Relaxed structures from a DFT study of a C vacancy near the interface of SiO2 on the polar faces of 4H-SiC

They can include metastable forms and reference structures, such as a clean host or a free molecule. Learned potentials proposed many of the starting structures, and made any amorphous part.

A periodic cell (C90H8O63Si120, charge +1, net moment 1 μB), relaxed in r2SCAN:
281
Lattice="11.0972 0 0 -0.4268 11.089 0 -0.8096 0.6209 25.9901" pbc="T T T"
C 4.057 4.653 0.498
C 4.931 1.652 0.645
C 3.167 7.646 0.615
C 7.96 1.062 0.729
C 0.97 5.323 0.72
C 6.155 6.882 0.692
C 8.275 9.046 0.697
C 10.849 0.133 0.757
C 1.884 2.402 0.756
C 10.011 3.073 0.779
C 7.031 3.911 0.771
C 9.184 6.089 0.807
C 0.182 8.31 0.798
C 5.301 9.836 0.78
C 2.315 10.582 0.753
Si 3.624 2.917 1.227
Si 2.752 5.874 1.16
Si 6.595 2.195 1.34
Si 5.735 5.15 1.283
Si 7.851 7.341 1.344
Si 4.875 8.104 1.323
Si 1.895 8.839 1.334
Si 7.033 10.341 1.261
Si 1.457 0.681 1.373
Si 0.603 3.6 1.374
Si 8.737 4.339 1.38
Si -0.226 6.606 1.428
Si 9.982 9.52 1.369
Si 4.032 11.062 1.356
Si 9.632 1.386 1.486
C 2.751 5.865 3.122
C 6.595 2.172 3.232
C 3.62 2.919 3.16
C 5.728 5.133 3.19
C 7.875 7.339 3.231
C 4.878 8.092 3.213
C 1.906 8.826 3.228
C 7.035 10.332 3.188
C 4.035 11.056 3.24
C 1.469 0.688 3.257
C 9.603 1.408 3.326
C 0.619 3.63 3.258
C 8.736 4.379 3.257
C -0.221 6.593 3.286
C 10.001 9.541 3.256
Si 3.185 1.199 3.85
Si 5.311 3.408 3.834
Si 2.341 4.148 3.812
Si 7.438 5.615 3.848
Si 4.449 6.362 3.817
Si 1.498 7.093 3.846
Si 6.591 8.591 3.83
Si 6.172 0.45 3.853
Si 0.212 1.916 3.913
Si 8.301 2.654 3.88
Si 10.446 4.865 3.885
Si 9.582 7.824 3.883
Si 3.607 9.327 3.859
Si 0.62 10.046 3.874
Si 8.727 10.771 3.892
C 5.316 3.404 5.742
C 2.344 4.149 5.731
C 7.443 5.617 5.747
C 4.455 6.365 5.73
C 6.591 8.586 5.738
C 6.173 0.439 5.753
C 3.187 1.194 5.76
C 0.205 1.916 5.795
C 8.303 2.654 5.766
C 10.446 4.871 5.769
C 1.496 7.095 5.75
C 9.585 7.827 5.772
C 3.61 9.325 5.762
C 0.624 10.049 5.777
C 8.726 10.775 5.78
Si 1.486 0.687 6.401
Si 9.583 1.416 6.381
Si 6.593 2.162 6.366
Si 3.614 2.918 6.375
Si 0.643 3.65 6.376
Si 8.731 4.383 6.368
Si 5.731 5.134 6.359
Si 2.765 5.866 6.38
Si -0.214 6.6 6.37
Si 7.865 7.348 6.362
Si 4.886 8.089 6.37
Si 1.91 8.819 6.39
Si 10.012 9.551 6.397
Si 7.017 10.299 6.392
Si 4.04 11.048 6.383
C 7.861 7.354 8.247
C 1.488 0.688 8.304
C 9.584 1.413 8.26
C 6.594 2.156 8.255
C 3.615 2.914 8.278
C 0.649 3.649 8.262
C 8.737 4.382 8.253
C 5.728 5.138 8.253
C 2.763 5.864 8.289
C -0.209 6.605 8.254
C 4.887 8.089 8.279
C 1.913 8.82 8.294
C 10.015 9.555 8.29
C 7.016 10.302 8.296
C 4.042 11.049 8.294
Si 6.999 3.889 8.836
Si 9.164 6.138 8.831
Si 7.882 0.942 8.911
Si 4.893 1.695 8.908
Si 1.916 2.424 8.922
Si 10.043 3.129 8.85
Si 4.036 4.631 8.923
Si 1.055 5.368 8.912
Si 6.163 6.857 8.902
Si 3.191 7.585 8.927
Si 0.203 8.323 8.909
Si 8.3 9.066 8.906
Si 5.312 9.806 8.923
Si 2.342 10.542 8.92
Si -0.66 11.286 8.909
C 10.055 3.114 10.718
C 6.991 3.885 10.694
C 9.161 6.145 10.685
C 7.888 0.946 10.834
C 4.9 1.709 10.833
C 1.916 2.424 10.838
C 4.037 4.623 10.847
C 1.051 5.359 10.828
C 6.155 6.86 10.813
C 3.193 7.576 10.844
C 0.203 8.318 10.809
C 8.295 9.065 10.809
C 2.359 10.541 10.845
C -0.657 11.289 10.808
C 5.306 9.814 10.863
Si 8.74 4.379 11.111
Si 1.485 0.69 11.406
Si 6.628 2.205 11.437
Si 5.768 5.116 11.41
Si -0.258 6.578 11.405
Si 7.876 7.319 11.403
Si 10.015 9.559 11.404
Si 7.03 10.302 11.442
Si 4.056 11.087 11.381
Si 9.602 1.444 11.458
Si 3.601 2.913 11.515
Si 0.607 3.637 11.457
Si 2.759 5.849 11.474
Si 4.879 8.08 11.509
Si 1.911 8.797 11.454
C 8.738 4.352 12.837
O 4.178 11.345 13.164
C 1.511 0.643 13.255
C 5.809 5.085 13.3
C -0.308 6.528 13.307
C 7.881 7.287 13.303
C 1.849 8.744 13.332
C 9.999 9.564 13.277
C 6.985 10.297 13.341
C 6.646 2.212 13.386
C 0.568 3.622 13.407
C 2.77 5.836 13.384
C 9.605 1.457 13.457
C 3.587 2.889 13.524
C 4.883 8.054 13.477
Si 7.635 5.447 13.822
Si 6.213 0.501 13.924
Si 8.38 2.9 13.9
Si 10.194 4.795 13.863
Si 1.384 7.018 13.934
Si 9.581 7.817 13.861
Si 0.61 10.019 13.887
Si 8.725 10.788 13.949
Si 0.264 1.871 13.998
Si 5.356 3.42 13.999
Si 4.531 6.273 13.972
Si 6.636 8.531 14
Si 3.123 1.121 14.101
Si 2.239 4.174 14.069
Si 3.436 9.008 14.291
C 8.727 4.417 15.166
H 1.228 7.041 15.386
O 5.834 0.423 15.493
O 9.536 7.954 15.49
O 0.727 10.199 15.525
O 0.597 1.678 15.645
O 5.54 3.596 15.628
O 4.715 6.095 15.604
O 6.98 8.574 15.623
O 8.719 10.525 15.576
O 1.965 4.402 15.684
O 3.179 8.545 15.822
Si 1.734 0.531 16.108
Si 8.486 9.01 16.148
H 8.71 4.451 16.252
Si 5.143 4.856 16.572
Si 6.111 0.656 17.092
H 10.455 1.766 17.108
Si 2.334 4.934 17.176
O 7.408 1.603 17.257
O 2.294 6.537 17.325
Si 2.963 8.003 17.333
O 3.845 4.421 17.436
O 4.811 1.433 17.686
O 6.216 5.27 17.695
O 8.758 8.953 17.708
O 1.481 11.454 17.712
O 5.87 10.273 17.756
O 9.99 1.471 17.9
O 4.442 7.982 17.971
O 1.981 8.957 18.18
Si 8.56 2.064 18.322
O 1.438 4.279 18.343
O 8.638 3.697 18.422
O 8.939 6.423 18.65
Si 5.53 8.952 18.662
Si 8.413 7.939 18.92
Si 1.511 10.315 18.926
O 6.798 8.02 19.014
Si 4.579 2.136 19.146
Si 5.888 4.969 19.297
O 3.027 2.475 19.405
O 5.521 3.4 19.392
Si 8.706 4.995 19.41
O 0.057 10.167 19.609
O 8.138 1.387 19.729
Si 1.864 3.534 19.733
H 4.832 5.824 19.831
O 4.914 9.467 20.048
O 7.262 5.158 20.13
O 2.559 10.627 20.138
O 5.088 1.045 20.208
O 9.123 8.548 20.222
O 0.541 2.802 20.308
O 9.857 4.757 20.508
Si 4.1 10.7 20.674
Si -0.987 9.708 20.77
O 2.378 4.583 20.884
Si 8.622 1.126 21.249
Si -0.54 3.522 21.298
O 9.209 10.948 21.29
O 9.44 2.45 21.721
O 1.043 6.674 21.737
O -0.175 9.037 22.003
O 7.308 0.899 22.18
Si 1.608 5.216 22.176
O 4.485 10.663 22.241
O 0.345 4.208 22.495
Si 0.209 7.652 22.726
Si 5.599 11.516 23.073
O 9.969 6.834 23.191
O 2.499 5.475 23.505
O 5.207 1.574 23.827
O 1.16 7.937 24.013
O 8.83 4.494 24.098
O 4.137 3.719 24.229
O 9.768 2.062 24.314
O 5.057 6.018 24.295
O 3.94 8.221 24.261
O 6.68 8.261 24.273
O 2.382 10.146 24.33
O 8.703 10.403 24.327
O 6.152 10.664 24.315
O -0.006 11.261 24.326
O 2.612 1.617 24.367
Si 9.593 5.912 24.462
Si 3.667 5.188 24.598
Si 4.073 2.223 24.75
Si 5.316 7.536 24.811
Si 2.442 8.589 24.752
Si 7.317 9.686 24.833
Si 1.493 11.348 24.899
Si 9.628 11.653 24.881
Si 8.796 3.151 25.039
O 7.445 2.164 25.32
O -0.091 5.694 25.278
O 8.557 6.801 25.349
H 0.993 3.033 25.65
H 6.251 4.518 25.665
H -0.647 8.883 25.692
H 4.457 10.468 25.677

A periodic cell (C90H8O63Si120, charge -1, net moment 1 μB), relaxed in r2SCAN:
281
Lattice="11.0972 0 0 -0.4268 11.089 0 -0.8096 0.6209 25.9901" pbc="T T T"
C 4.06 4.648 0.494
C 4.932 1.65 0.647
C 3.171 7.64 0.613
C 7.965 1.056 0.728
C 0.975 5.316 0.721
C 6.159 6.877 0.687
C 8.278 9.041 0.69
C 10.853 0.126 0.756
C 1.888 2.397 0.755
C 10.017 3.067 0.778
C 7.037 3.905 0.765
C 9.189 6.083 0.805
C 0.187 8.304 0.794
C 5.306 9.832 0.776
C 2.32 10.576 0.752
Si 3.627 2.914 1.234
Si 2.756 5.868 1.165
Si 6.601 2.191 1.341
Si 5.74 5.144 1.284
Si 7.857 7.336 1.343
Si 4.88 8.1 1.324
Si 1.899 8.833 1.337
Si 7.037 10.336 1.266
Si 1.462 0.676 1.376
Si 0.609 3.594 1.38
Si 8.742 4.334 1.383
Si -0.22 6.601 1.431
Si 9.987 9.514 1.37
Si 4.036 11.057 1.36
Si 9.638 1.38 1.49
C 2.758 5.861 3.117
C 6.604 2.168 3.226
C 3.627 2.916 3.158
C 5.736 5.128 3.183
C 7.884 7.335 3.224
C 4.886 8.088 3.207
C 1.914 8.822 3.224
C 7.044 10.328 3.183
C 4.043 11.052 3.236
C 1.477 0.684 3.254
C 9.613 1.405 3.322
C 0.627 3.626 3.256
C 8.745 4.374 3.254
C -0.211 6.589 3.283
C 10.01 9.536 3.251
Si 5.319 3.405 3.838
Si 2.348 4.145 3.82
Si 4.457 6.356 3.819
Si 6.601 8.587 3.831
Si 6.181 0.446 3.856
Si 3.193 1.195 3.856
Si 0.221 1.912 3.921
Si 8.311 2.65 3.885
Si 10.455 4.862 3.891
Si 7.447 5.611 3.851
Si 1.507 7.09 3.853
Si 9.591 7.821 3.887
Si 3.616 9.323 3.863
Si 0.63 10.043 3.88
Si 8.738 10.768 3.893
C 6.186 0.437 5.745
C 5.326 3.401 5.735
C 2.354 4.148 5.727
C 7.455 5.614 5.74
C 4.466 6.359 5.72
C 1.509 7.095 5.748
C 6.603 8.582 5.727
C 3.199 1.193 5.755
C 0.219 1.915 5.794
C 8.317 2.651 5.761
C 10.459 4.869 5.768
C 9.599 7.826 5.768
C 3.622 9.322 5.754
C 0.639 10.048 5.773
C 8.744 10.773 5.77
Si 1.501 0.686 6.414
Si 9.598 1.413 6.39
Si 6.605 2.16 6.37
Si 3.623 2.918 6.383
Si 0.656 3.648 6.389
Si 8.743 4.381 6.375
Si 5.741 5.131 6.365
Si 2.777 5.864 6.392
Si -0.2 6.599 6.38
Si 7.877 7.345 6.366
Si 4.897 8.08 6.369
Si 1.925 8.819 6.401
Si 10.029 9.551 6.405
Si 7.035 10.296 6.388
Si 4.053 11.046 6.39
C 6.608 2.157 8.242
C 8.75 4.382 8.246
C 5.739 5.135 8.245
C 7.876 7.353 8.237
C 1.505 0.688 8.304
C 9.601 1.411 8.259
C 3.623 2.917 8.271
C 0.663 3.648 8.265
C 2.776 5.865 8.289
C -0.193 6.607 8.252
C 4.901 8.076 8.255
C 1.931 8.823 8.292
C 10.036 9.558 8.285
C 7.042 10.3 8.269
C 4.06 11.046 8.283
Si 7.011 3.889 8.841
Si 9.18 6.139 8.836
Si 7.893 0.94 8.912
Si 4.905 1.702 8.91
Si 1.931 2.42 8.947
Si 10.057 3.128 8.86
Si 4.047 4.629 8.941
Si 1.07 5.368 8.927
Si 6.176 6.853 8.907
Si 3.207 7.588 8.941
Si 0.223 8.326 8.923
Si 8.322 9.065 8.905
Si 5.342 9.789 8.899
Si 2.361 10.546 8.945
Si -0.637 11.287 8.93
C 10.064 3.116 10.716
C 7.004 3.89 10.687
C 9.18 6.148 10.68
C 7.896 0.944 10.816
C 4.91 1.723 10.798
C 1.064 5.362 10.83
C 6.171 6.858 10.803
C 3.207 7.585 10.846
C 0.227 8.325 10.809
C 8.328 9.061 10.792
C 5.357 9.781 10.775
C -0.631 11.294 10.821
C 1.924 2.424 10.851
C 4.047 4.621 10.85
C 2.396 10.554 10.857
Si 8.751 4.384 11.112
Si 4.144 11.069 11.34
Si 6.628 2.208 11.434
Si 5.775 5.12 11.421
Si -0.239 6.587 11.416
Si 7.89 7.321 11.403
Si 10.04 9.562 11.417
Si 7.053 10.289 11.426
Si 1.519 0.696 11.48
Si 9.607 1.444 11.464
Si 0.617 3.639 11.477
Si 2.774 5.858 11.489
Si 4.897 8.093 11.521
Si 1.934 8.818 11.491
Si 3.606 2.901 11.562
C 8.745 4.37 12.833
O 4.51 11.194 12.935
C 1.475 0.675 13.327
C 5.806 5.099 13.305
C -0.292 6.545 13.309
C 7.892 7.292 13.297
C 10.017 9.565 13.282
C 7.061 10.285 13.312
C 9.579 1.469 13.428
C 6.651 2.229 13.373
C 0.561 3.635 13.415
C 2.771 5.863 13.388
C 1.855 8.786 13.351
C 3.569 2.903 13.532
C 4.883 8.106 13.463
Si 7.631 5.457 13.813
Si 6.259 0.476 13.857
Si 8.368 2.91 13.881
Si 10.202 4.812 13.86
Si 1.412 7.068 13.936
Si 9.591 7.826 13.856
Si 0.613 10.05 13.923
Si 8.748 10.786 13.933
Si 0.215 1.883 14.014
Si 5.331 3.414 13.988
Si 4.528 6.335 13.957
Si 6.634 8.549 13.975
Si 2.254 4.175 14.05
Si 3.088 1.05 14.388
Si 3.422 9.28 14.359
C 8.726 4.426 15.156
H 1.212 7.042 15.383
O 5.988 0.397 15.459
O 9.532 7.955 15.492
O 5.534 3.609 15.625
O 4.714 6.124 15.595
O 6.978 8.58 15.609
O 0.647 10.244 15.569
O 8.721 10.533 15.571
O 0.287 1.677 15.69
O 1.966 4.422 15.676
O 3.119 8.508 15.802
Si 8.478 9.019 16.129
Si 1.552 0.642 16.155
H 8.708 4.458 16.242
Si 5.135 4.88 16.544
Si 6.113 0.648 17.046
H 10.331 1.641 17.066
Si 2.327 4.959 17.158
O 7.375 1.627 17.298
Si 2.917 8.027 17.307
O 3.843 4.462 17.437
O 2.252 6.553 17.37
O 4.791 1.412 17.634
O 6.211 5.286 17.68
O 8.732 8.955 17.703
O 5.853 10.282 17.767
O 1.306 11.504 17.777
O 9.952 1.47 17.947
O 4.395 7.996 17.972
O 1.954 8.995 18.18
Si 8.529 2.073 18.344
O 1.434 4.285 18.329
O 8.622 3.706 18.445
Si 5.489 8.959 18.647
O 8.914 6.435 18.672
Si 8.371 7.952 18.911
Si 1.45 10.339 18.922
O 6.758 8.024 19.012
Si 4.572 2.127 19.085
O 5.523 3.385 19.346
Si 5.865 4.962 19.264
O 3.029 2.484 19.388
Si 8.675 5.005 19.42
Si 1.864 3.539 19.704
O 0.022 10.135 19.653
O 8.107 1.419 19.767
H 4.802 5.796 19.815
O 4.877 9.467 20.047
O 7.225 5.159 20.131
O 2.517 10.653 20.138
O 5.074 1.045 20.166
O 9.059 8.554 20.237
O 0.538 2.82 20.301
O 9.825 4.766 20.529
Si 4.066 10.714 20.644
Si 10.062 9.696 20.788
O 2.376 4.584 20.874
Si 8.611 1.14 21.266
Si -0.544 3.531 21.29
O 9.174 10.944 21.32
O 9.456 2.448 21.74
O 1.044 6.681 21.736
O -0.231 9.023 22.032
O 7.298 0.927 22.206
Si 1.61 5.216 22.161
O 4.459 10.697 22.22
O 0.345 4.216 22.49
Si 0.2 7.644 22.728
Si 5.582 11.516 23.065
O 9.97 6.81 23.192
O 2.502 5.475 23.495
O 5.206 1.564 23.854
O 1.156 7.934 24.012
O 8.831 4.481 24.098
O 4.127 3.712 24.225
O 9.783 2.058 24.32
O 5.057 6.01 24.291
O 3.94 8.212 24.258
O 6.684 8.248 24.272
O 2.385 10.139 24.329
O 8.694 10.407 24.325
O 6.135 10.637 24.292
O -0.005 11.245 24.328
O 2.607 1.611 24.37
Si 9.598 5.895 24.465
Si 3.664 5.184 24.594
Si 4.066 2.22 24.759
Si 5.318 7.527 24.81
Si 2.442 8.581 24.752
Si 7.31 9.682 24.827
Si 1.494 11.338 24.902
Si 9.631 11.646 24.883
Si 8.804 3.141 25.043
O 7.456 2.152 25.317
O -0.085 5.683 25.278
O 8.562 6.788 25.347
H 0.997 3.03 25.65
H 6.259 4.512 25.661
H -0.641 8.876 25.688
H 4.464 10.467 25.675

A periodic cell (C90H8O63Si120), relaxed in r2SCAN:
281
Lattice="11.0972 0 0 -0.4268 11.089 0 -0.8096 0.6209 25.9901" pbc="T T T"
C 4.059 4.646 0.5
C 4.932 1.647 0.648
C 3.17 7.638 0.616
C 7.964 1.053 0.73
C 0.974 5.314 0.723
C 6.158 6.874 0.692
C 8.277 9.04 0.692
C 10.852 0.125 0.757
C 1.887 2.395 0.758
C 10.016 3.065 0.78
C 7.036 3.903 0.77
C 9.187 6.081 0.808
C 0.186 8.301 0.797
C 5.306 9.829 0.778
C 2.319 10.573 0.754
Si 3.627 2.911 1.234
Si 2.755 5.866 1.165
Si 6.599 2.188 1.342
Si 5.739 5.142 1.286
Si 7.855 7.333 1.344
Si 4.879 8.097 1.325
Si 1.898 8.831 1.337
Si 7.036 10.333 1.265
Si 1.461 0.674 1.376
Si 0.608 3.592 1.38
Si 8.741 4.332 1.383
Si -0.222 6.598 1.432
Si 9.985 9.512 1.37
Si 4.035 11.055 1.359
Si 9.637 1.378 1.489
C 2.756 5.858 3.122
C 6.602 2.166 3.23
C 3.625 2.913 3.162
C 5.734 5.125 3.188
C 7.882 7.332 3.229
C 4.883 8.084 3.211
C 1.912 8.818 3.228
C 7.042 10.325 3.186
C 4.041 11.049 3.238
C 1.475 0.681 3.257
C 9.611 1.401 3.325
C 0.625 3.623 3.259
C 8.743 4.371 3.258
C -0.214 6.585 3.287
C 10.007 9.533 3.254
Si 5.317 3.402 3.838
Si 2.346 4.141 3.819
Si 4.455 6.353 3.82
Si 6.598 8.583 3.831
Si 6.179 0.443 3.855
Si 3.191 1.192 3.854
Si 0.219 1.908 3.92
Si 8.308 2.647 3.884
Si 10.453 4.858 3.891
Si 7.444 5.607 3.851
Si 1.505 7.086 3.852
Si 9.588 7.817 3.887
Si 3.614 9.319 3.862
Si 0.627 10.039 3.879
Si 8.736 10.764 3.893
C 6.183 0.433 5.749
C 5.323 3.397 5.741
C 2.351 4.144 5.732
C 7.45 5.609 5.746
C 4.462 6.355 5.726
C 6.599 8.578 5.733
C 3.195 1.188 5.758
C 0.216 1.91 5.797
C 8.314 2.647 5.764
C 10.455 4.864 5.772
C 1.505 7.089 5.753
C 9.594 7.821 5.772
C 3.618 9.318 5.759
C 0.635 10.043 5.777
C 8.739 10.769 5.774
Si 1.497 0.681 6.411
Si 9.594 1.409 6.387
Si 6.603 2.157 6.368
Si 3.62 2.913 6.381
Si 0.652 3.643 6.388
Si 8.74 4.377 6.374
Si 5.737 5.127 6.367
Si 2.774 5.859 6.391
Si -0.205 6.593 6.378
Si 7.872 7.34 6.366
Si 4.894 8.077 6.369
Si 1.921 8.814 6.399
Si 10.024 9.545 6.401
Si 7.03 10.293 6.387
Si 4.049 11.041 6.387
C 6.606 2.154 8.247
C 7.869 7.346 8.244
C 1.501 0.681 8.308
C 9.597 1.406 8.261
C 3.619 2.909 8.275
C 0.661 3.641 8.269
C 8.747 4.377 8.252
C 5.733 5.13 8.256
C 2.773 5.857 8.296
C -0.198 6.6 8.256
C 4.895 8.075 8.263
C 1.926 8.816 8.297
C 10.029 9.55 8.287
C 7.037 10.296 8.275
C 4.057 11.042 8.286
Si 7.009 3.885 8.842
Si 9.175 6.134 8.836
Si 7.891 0.936 8.909
Si 4.904 1.696 8.904
Si 1.928 2.413 8.942
Si 10.054 3.123 8.859
Si 4.042 4.618 8.942
Si 1.065 5.361 8.926
Si 6.168 6.85 8.909
Si 3.202 7.58 8.939
Si 0.216 8.318 8.917
Si 8.314 9.059 8.902
Si 5.337 9.789 8.899
Si 2.359 10.539 8.938
Si -0.644 11.28 8.922
C 10.064 3.111 10.721
C 7.002 3.89 10.693
C 9.172 6.145 10.685
C 7.897 0.943 10.822
C 4.918 1.714 10.8
C 1.06 5.353 10.836
C 6.156 6.857 10.818
C 0.218 8.316 10.809
C 8.316 9.055 10.794
C 5.352 9.787 10.788
C -0.639 11.283 10.817
C 1.925 2.411 10.857
C 4.041 4.602 10.865
C 3.202 7.575 10.852
C 2.395 10.545 10.86
Si 8.75 4.381 11.115
Si 4.142 11.071 11.341
Si 6.635 2.209 11.433
Si 5.768 5.114 11.425
Si -0.247 6.578 11.414
Si 7.88 7.316 11.406
Si 10.027 9.551 11.407
Si 7.053 10.29 11.425
Si 1.507 0.678 11.457
Si 9.608 1.439 11.461
Si 0.618 3.629 11.475
Si 2.771 5.843 11.489
Si 4.887 8.103 11.516
Si 1.922 8.807 11.471
Si 3.614 2.87 11.556
C 8.747 4.367 12.838
O 4.491 11.228 12.963
C 1.455 0.634 13.306
C 5.792 5.105 13.313
C -0.3 6.534 13.315
C 7.871 7.287 13.305
C 1.827 8.761 13.338
C 9.99 9.547 13.273
C 7.056 10.29 13.318
C 9.588 1.462 13.438
C 6.667 2.24 13.379
C 0.571 3.619 13.42
C 2.776 5.827 13.395
C 4.849 8.158 13.492
C 3.593 2.797 13.579
Si 7.628 5.451 13.822
Si 6.281 0.497 13.856
Si 8.381 2.91 13.889
Si 10.203 4.802 13.867
Si 1.402 7.035 13.934
Si 9.573 7.812 13.862
Si 0.568 10.014 13.908
Si 8.744 10.783 13.937
Si 0.224 1.871 14.011
Si 5.342 3.41 14.01
Si 4.519 6.344 13.974
Si 6.628 8.56 13.992
Si 2.259 4.134 14.082
Si 3.058 0.901 14.315
Si 3.351 9.299 14.297
C 8.73 4.421 15.164
O 5.893 0.418 15.44
H 1.24 7.064 15.383
O 9.528 7.953 15.494
O 5.544 3.634 15.639
O 4.721 6.154 15.605
O 6.978 8.592 15.619
O 0.631 10.206 15.555
O 8.726 10.534 15.572
O 0.391 1.678 15.68
O 1.964 4.408 15.694
O 3.168 8.699 15.815
Si 8.484 9.022 16.141
Si 1.581 0.577 16.153
H 8.712 4.452 16.249
Si 5.147 4.908 16.56
Si 6.106 0.665 17.038
H 10.361 1.691 17.065
Si 2.338 4.997 17.159
O 7.383 1.631 17.256
O 2.291 6.603 17.27
Si 2.947 8.081 17.287
O 3.849 4.493 17.439
O 4.791 1.428 17.633
O 6.221 5.316 17.691
O 8.747 8.962 17.708
O 5.869 10.297 17.739
O 1.336 11.485 17.764
O 9.955 1.483 17.921
O 4.423 8.015 17.941
O 1.969 8.996 18.189
Si 8.527 2.078 18.326
O 1.446 4.37 18.349
O 8.614 3.71 18.435
Si 5.507 8.98 18.636
O 8.912 6.436 18.658
Si 8.382 7.953 18.916
Si 1.459 10.335 18.939
O 6.769 8.044 19.01
Si 4.567 2.148 19.084
O 5.526 3.402 19.332
Si 5.873 4.979 19.276
O 3.021 2.515 19.351
Si 8.679 5.008 19.415
O 0.022 10.138 19.645
O 8.108 1.407 19.74
Si 1.87 3.576 19.706
H 4.808 5.811 19.826
O 4.876 9.495 20.02
O 7.234 5.166 20.136
O 2.516 10.664 20.148
O 5.058 1.07 20.17
O 9.075 8.544 20.239
O 0.543 2.843 20.278
O 9.831 4.773 20.518
Si 4.069 10.731 20.647
Si 10.068 9.697 20.791
O 2.392 4.592 20.889
Si 8.61 1.14 21.249
Si -0.54 3.537 21.28
O 9.172 10.944 21.304
O 9.458 2.449 21.713
O 1.044 6.682 21.741
O -0.221 9.029 22.031
O 7.298 0.932 22.19
Si 1.611 5.221 22.173
O 4.471 10.697 22.215
O 0.346 4.214 22.484
Si 0.2 7.646 22.733
Si 5.59 11.522 23.065
O 9.968 6.814 23.194
O 2.496 5.478 23.508
O 5.208 1.567 23.85
O 1.154 7.935 24.017
O 8.831 4.481 24.099
O 4.125 3.712 24.226
O 9.775 2.054 24.313
O 5.057 6.008 24.296
O 3.94 8.21 24.26
O 6.682 8.248 24.275
O 2.387 10.138 24.331
O 8.699 10.4 24.326
O 6.144 10.642 24.289
O -0.004 11.246 24.329
O 2.609 1.609 24.371
Si 9.596 5.896 24.466
Si 3.664 5.182 24.6
Si 4.068 2.219 24.758
Si 5.317 7.526 24.812
Si 2.442 8.581 24.754
Si 7.313 9.68 24.827
Si 1.495 11.337 24.902
Si 9.63 11.644 24.881
Si 8.802 3.14 25.041
O 7.453 2.151 25.32
O -0.088 5.682 25.28
O 8.561 6.788 25.351
H 0.997 3.027 25.652
H 6.257 4.511 25.665
H -0.642 8.873 25.692
H 4.463 10.463 25.676
